Relaxed structures: I-42d ZnSnSb2(110) on P63/mmc SrCuAs(10-10)

2 cells of ZnSnSb2(110) on 3 of SrCuAs(10-10), with [1-10] along [0001]; the film is strained by +0.9% and −4.3% in the plane and +0.7% along its normal. The learned potential PET-MAD placed the film on the substrate, for up to three pairs of terminations. DFT then relaxed up to 6 Å on each side of the interface, with the rest of the substrate held and the rest of the film rigid, and the same atoms of each slab alone.

The interface (36 As, 36 Cu, 40 Sb, 20 Sn, 36 Sr and 20 Zn atoms), relaxed in r2SCAN+rVV10:
188
Lattice="0 8.5123 0 -12.7259 0 0 0 0 57.6" pbc="T T F"
Cu -10.605 6.383 6.653
Cu -6.363 6.383 6.653
Cu -2.121 6.383 6.653
As -8.484 6.378 7.488
As -4.242 6.378 7.488
As 0 6.378 7.488
Sr -10.602 0.025 8.759
Sr -6.36 0.025 8.759
Sr -2.118 0.025 8.759
Sr -10.604 4.232 8.757
Sr -6.362 4.232 8.757
Sr -2.12 4.232 8.757
As -12.725 2.127 9.882
As -8.482 2.127 9.882
As -4.24 2.127 9.882
Cu -8.486 6.385 9.927
Cu -4.245 6.385 9.927
Cu -0.003 6.385 9.927
Cu -10.604 2.131 11.149
Cu -6.362 2.131 11.149
Cu -2.12 2.131 11.149
As -10.607 6.383 11.139
As -6.365 6.383 11.139
As -2.123 6.383 11.139
Sr -8.484 0 12.368
Sr -4.242 0 12.368
Sr 0 0 12.368
Sr -8.484 4.256 12.368
Sr -4.242 4.256 12.368
Sr 0 4.256 12.368
As -10.605 2.128 13.593
As -6.363 2.128 13.593
As -2.121 2.128 13.593
Cu -10.605 6.384 13.593
Cu -6.363 6.384 13.593
Cu -2.121 6.384 13.593
Cu -8.484 2.128 14.818
Cu -4.242 2.128 14.818
Cu 0 2.128 14.818
As -8.484 6.384 14.818
As -4.242 6.384 14.818
As 0 6.384 14.818
Sr -10.605 0 16.042
Sr -6.363 0 16.042
Sr -2.121 0 16.042
Sr -10.605 4.256 16.042
Sr -6.363 4.256 16.042
Sr -2.121 4.256 16.042
As -8.484 2.128 17.267
As -4.242 2.128 17.267
As 0 2.128 17.267
Cu -8.484 6.384 17.267
Cu -4.242 6.384 17.267
Cu 0 6.384 17.267
Cu -10.605 2.128 18.491
Cu -6.363 2.128 18.491
Cu -2.121 2.128 18.491
As -10.605 6.384 18.491
As -6.363 6.384 18.491
As -2.121 6.384 18.491
Sr -8.484 0 19.716
Sr -4.242 0 19.716
Sr 0 0 19.716
Sr -8.484 4.256 19.716
Sr -4.242 4.256 19.716
Sr 0 4.256 19.716
As -10.605 2.128 20.94
As -6.363 2.128 20.94
As -2.121 2.128 20.94
Cu -10.605 6.384 20.94
Cu -6.363 6.384 20.94
Cu -2.121 6.384 20.94
Cu -8.484 2.128 22.165
Cu -4.242 2.128 22.165
Cu 0 2.128 22.165
As -8.484 6.384 22.165
As -4.242 6.384 22.165
As 0 6.384 22.165
Sr -10.6 4.277 23.408
Sr -6.368 4.28 23.407
Sr -2.126 4.289 23.402
Sr -10.601 8.494 23.407
Sr -6.367 8.49 23.404
Sr -2.126 8.487 23.408
As -12.718 2.125 24.616
As -8.491 2.136 24.583
As -4.264 2.134 24.605
Cu -8.482 6.382 24.618
Cu -4.236 6.388 24.624
Cu -0.008 6.393 24.621
Cu -10.576 2.137 25.75
Cu -6.393 2.14 25.715
Cu -2.139 2.145 25.682
As -10.603 6.387 25.811
As -6.355 6.384 25.808
As -2.128 6.39 25.847
Sr -12.699 4.333 27.072
Sr -4.279 4.34 27.149
Sr -12.681 8.447 27.121
Sr -8.483 8.398 27.14
Sr -8.486 4.412 27.2
Sr -4.287 8.439 27.151
As -10.506 2.126 28.098
As -6.463 2.121 28.055
As -2.189 2.119 28.079
Cu -12.592 2.184 29.149
Cu -8.54 2.12 29.4
Cu -4.301 2.124 29.368
Sn -7.549 6.536 30.104
Sb -5.489 4.445 30.468
Sb -12.506 4.481 30.463
Sb -5.255 8.278 30.488
Sb 0 0.014 30.561
Zn -6.553 2.058 30.831
Sn -1.744 2.365 30.845
Zn -1.307 6.364 31.171
Sb -9.074 2.374 32.12
Zn -10.766 4.435 32.45
Sn -10.729 0.104 32.567
Sb -9.03 6.381 32.605
Zn -4.638 0.263 32.962
Sn -4.479 4.596 33.056
Sb -2.882 6.841 33.074
Sb -3.022 2.246 33.305
Sn -7.787 2.313 34.832
Sb -12.168 4.282 34.774
Zn -7.781 6.521 34.9
Sb -6.171 0.036 34.986
Sb -12.172 0.326 35.042
Zn -1.105 2.318 35.081
Sn -1.042 6.554 35.133
Sb -6.159 4.546 35.255
Sb -2.792 2.425 37.107
Sb -9.155 6.682 37.107
Zn -10.791 0.176 37.232
Sn -4.437 0.177 37.233
Sn -10.8 4.434 37.233
Zn -4.428 4.432 37.232
Sb -9.159 2.183 37.357
Sb -2.796 6.439 37.357
Sb -12.338 0.055 39.347
Sb -5.975 4.311 39.347
Zn -7.608 2.304 39.47
Sn -1.257 2.305 39.47
Sn -7.62 6.561 39.47
Zn -1.245 6.561 39.47
Sb -5.977 0.296 39.595
Sb -12.34 4.552 39.595
Sb -9.155 2.425 41.583
Sb -2.792 6.682 41.583
Sn -10.8 0.177 41.709
Zn -4.428 0.176 41.708
Zn -10.791 4.432 41.708
Sn -4.437 4.434 41.709
Sb -2.796 2.183 41.833
Sb -9.159 6.439 41.833
Sb -5.975 0.055 43.823
Sb -12.338 4.311 43.823
Sn -7.62 2.305 43.945
Zn -1.245 2.304 43.946
Zn -7.608 6.561 43.946
Sn -1.257 6.561 43.945
Sb -12.34 0.296 44.071
Sb -5.977 4.552 44.071
Sb -2.792 2.425 46.058
Sb -9.155 6.682 46.058
Zn -10.791 0.176 46.184
Sn -4.437 0.177 46.185
Sn -10.8 4.434 46.185
Zn -4.428 4.432 46.184
Sb -9.148 2.184 46.332
Sb -2.784 6.44 46.332
Sb -12.384 0 48.246
Sb -6.021 4.257 48.246
Sn -1.237 2.298 48.427
Sn -7.6 6.554 48.427
Sb -6 0.326 48.525
Sb -12.363 4.582 48.525
Zn -7.745 2.297 48.587
Zn -1.382 6.553 48.587
Zn -3.958 0.099 50.097
Sn -10.36 0.215 50.13
Zn -10.32 4.355 50.097
Sn -3.997 4.471 50.13
Sb -2.603 2.2 50.903
Sb -8.966 6.457 50.903
Sb -8.924 2.375 50.95
Sb -2.561 6.631 50.95

The strained slab of I-42d ZnSnSb2(110) alone (40 Sb, 20 Sn and 20 Zn atoms), relaxed in r2SCAN+rVV10:
80
Lattice="0 8.5123 0 -12.7259 0 0 0 0 34.56" pbc="T T F"
Sb -5.75 0.286 6.879
Sb -12.113 4.542 6.879
Sb -12.133 0.078 6.971
Sb -5.77 4.335 6.971
Sn -0.768 2.373 7.744
Sn -7.131 6.63 7.744
Zn -7.123 2.258 7.794
Zn -0.76 6.514 7.794
Zn -4.615 0.159 9.279
Zn -10.978 4.415 9.279
Sn -10.752 0.18 9.435
Sb -9.175 2.493 9.351
Sn -4.389 4.436 9.435
Sb -2.812 6.749 9.351
Sb -2.845 2.101 9.594
Sb -9.207 6.357 9.594
Sb -5.995 0.071 11.538
Sb -12.358 4.327 11.538
Sn -7.628 2.336 11.7
Zn -1.25 2.296 11.702
Zn -7.613 6.553 11.702
Sn -1.265 6.592 11.7
Sb -12.316 0.31 11.792
Sb -5.953 4.566 11.792
Sb -2.808 2.436 13.793
Sb -9.171 6.693 13.793
Zn -10.807 0.187 13.918
Sn -4.453 0.188 13.92
Sn -10.816 4.445 13.92
Zn -4.444 4.443 13.918
Sb -9.175 2.194 14.043
Sb -2.812 6.45 14.043
Sb -12.354 0.066 16.033
Sb -5.991 4.322 16.033
Zn -7.624 2.315 16.156
Sn -1.273 2.316 16.156
Sn -7.636 6.572 16.156
Zn -1.261 6.572 16.156
Sb -5.993 0.307 16.282
Sb -12.356 4.563 16.282
Sb -9.171 2.436 18.269
Sb -2.808 6.693 18.269
Sn -10.816 0.188 18.395
Zn -4.444 0.187 18.394
Zn -10.807 4.443 18.394
Sn -4.453 4.445 18.395
Sb -2.812 2.194 18.519
Sb -9.175 6.45 18.519
Sb -5.991 0.066 20.509
Sb -12.354 4.322 20.509
Sn -7.636 2.316 20.632
Zn -1.261 2.315 20.632
Zn -7.624 6.572 20.632
Sn -1.273 6.572 20.632
Sb -12.356 0.307 20.757
Sb -5.993 4.563 20.757
Sb -2.808 2.436 22.745
Sb -9.171 6.693 22.745
Zn -10.807 0.187 22.87
Sn -4.453 0.188 22.871
Sn -10.816 4.445 22.871
Zn -4.444 4.443 22.87
Sb -9.164 2.195 23.018
Sb -2.801 6.451 23.018
Sb -12.4 0.011 24.933
Sb -6.037 4.268 24.933
Sn -1.253 2.309 25.113
Sn -7.616 6.565 25.113
Sb -6.016 0.337 25.211
Sb -12.379 4.593 25.211
Zn -7.761 2.308 25.274
Zn -1.398 6.564 25.274
Zn -3.974 0.109 26.784
Sn -10.376 0.226 26.816
Zn -10.336 4.366 26.784
Sn -4.013 4.482 26.816
Sb -2.619 2.212 27.589
Sb -8.94 2.386 27.637
Sb -8.982 6.468 27.589
Sb -2.577 6.642 27.637
